Relaxed point defects in HfTi4N6 (Cmcm)

Each is one defect in a periodic cell, named by the atoms that it adds and removes. Nearby atoms may have rearranged, and its site needn't be the most stable one. Unless it was free, the lattice is the bulk crystal's, which may come from another functional.

As in place of one N atom (AsHf10N59Ti40), relaxed in r2SCAN:
110
Lattice="-7.4059 -4.9146 0 7.4059 -4.9146 0 0 0 15.1678" pbc="T T T"
Ti -1.49 -8.492 0.637
Ti 1.495 -8.493 0.638
Ti -2.939 -3.575 0.668
Ti 0.002 -3.609 0.667
Ti 2.943 -3.576 0.667
N 0.002 -7.181 1.235
N -1.486 -2.253 1.176
N 1.491 -2.253 1.176
N -2.984 -7.173 1.251
N 2.989 -7.173 1.25
Ti 0.003 -0.878 1.639
Ti -1.475 -5.979 1.998
Ti 1.48 -5.978 1.998
Ti -4.444 -5.946 2.029
Ti 4.449 -5.946 2.031
N -5.883 -4.466 2.416
N 5.887 -4.466 2.415
N -2.986 -4.556 2.454
N 0.002 -4.551 2.453
N 2.99 -4.556 2.454
Hf 0.002 -8.485 3.793
N -4.459 -6.841 3.792
N -1.453 -6.815 3.793
N 1.457 -6.815 3.793
N 4.462 -6.841 3.793
Hf -1.534 -3.656 3.794
Hf 1.538 -3.657 3.793
Hf -4.463 -3.464 3.793
Hf 4.467 -3.465 3.793
As 0.002 -1.64 3.792
N -2.986 -4.557 5.132
N 0.002 -4.552 5.133
N 2.99 -4.557 5.132
N -5.883 -4.467 5.17
N 5.887 -4.467 5.17
Ti -1.476 -5.98 5.588
Ti 1.48 -5.979 5.589
Ti -4.444 -5.949 5.553
Ti 4.449 -5.948 5.554
Ti 0.003 -0.881 5.945
N -2.984 -7.174 6.335
N 2.989 -7.174 6.335
N 0.002 -7.182 6.35
N -1.486 -2.254 6.41
N 1.491 -2.254 6.41
Ti -1.491 -8.493 6.948
Ti 1.496 -8.494 6.946
Ti -2.939 -3.577 6.917
Ti 0.001 -3.61 6.919
Ti 2.944 -3.576 6.919
N -4.439 -4.904 7.629
N -1.478 -4.913 7.604
N 1.482 -4.914 7.604
N 4.443 -4.904 7.63
N 0.003 -9.759 7.72
Ti -2.956 -6.228 8.306
Ti 0.003 -6.232 8.311
Ti 2.962 -6.228 8.308
Ti -1.488 -1.325 8.334
Ti 1.492 -1.325 8.335
N -1.491 -7.53 8.926
N 1.495 -7.53 8.926
N -2.968 -2.645 8.909
N 0.003 -2.638 8.929
N 2.972 -2.645 8.91
Ti 0.002 -8.826 9.615
Ti -4.438 -3.896 9.633
Ti -1.478 -3.906 9.636
Ti 1.483 -3.905 9.636
Ti 4.443 -3.896 9.633
N -5.909 -5.301 10.096
N -2.962 -5.304 10.076
N 0.002 -5.301 10.078
N 2.966 -5.304 10.076
N 5.914 -5.301 10.096
N 0.003 -7.931 11.376
Hf -4.439 -6.376 11.376
Hf -1.475 -6.399 11.377
Hf 1.48 -6.399 11.377
Hf 4.444 -6.376 11.376
N -4.437 -3.033 11.376
N -1.484 -3.033 11.377
N 1.489 -3.033 11.377
N 4.442 -3.033 11.376
Hf 0.002 -1.467 11.377
N -5.908 -5.301 12.657
N -2.962 -5.303 12.678
N 0.002 -5.3 12.676
N 2.966 -5.303 12.678
N 5.913 -5.301 12.657
Ti 0.002 -8.829 13.143
Ti -4.438 -3.896 13.12
Ti -1.479 -3.904 13.117
Ti 1.483 -3.904 13.117
Ti 4.443 -3.896 13.12
N -1.491 -7.529 13.826
N 1.496 -7.529 13.827
N -2.968 -2.645 13.845
N 0.003 -2.637 13.824
N 2.973 -2.645 13.844
Ti -2.956 -6.228 14.447
Ti 0.003 -6.231 14.442
Ti 2.961 -6.228 14.446
Ti -1.487 -1.323 14.42
Ti 1.492 -1.324 14.419
N 0.003 -9.757 15.032
N -4.439 -4.904 15.125
N -1.477 -4.913 15.149
N 1.482 -4.913 15.149
N 4.444 -4.904 15.124
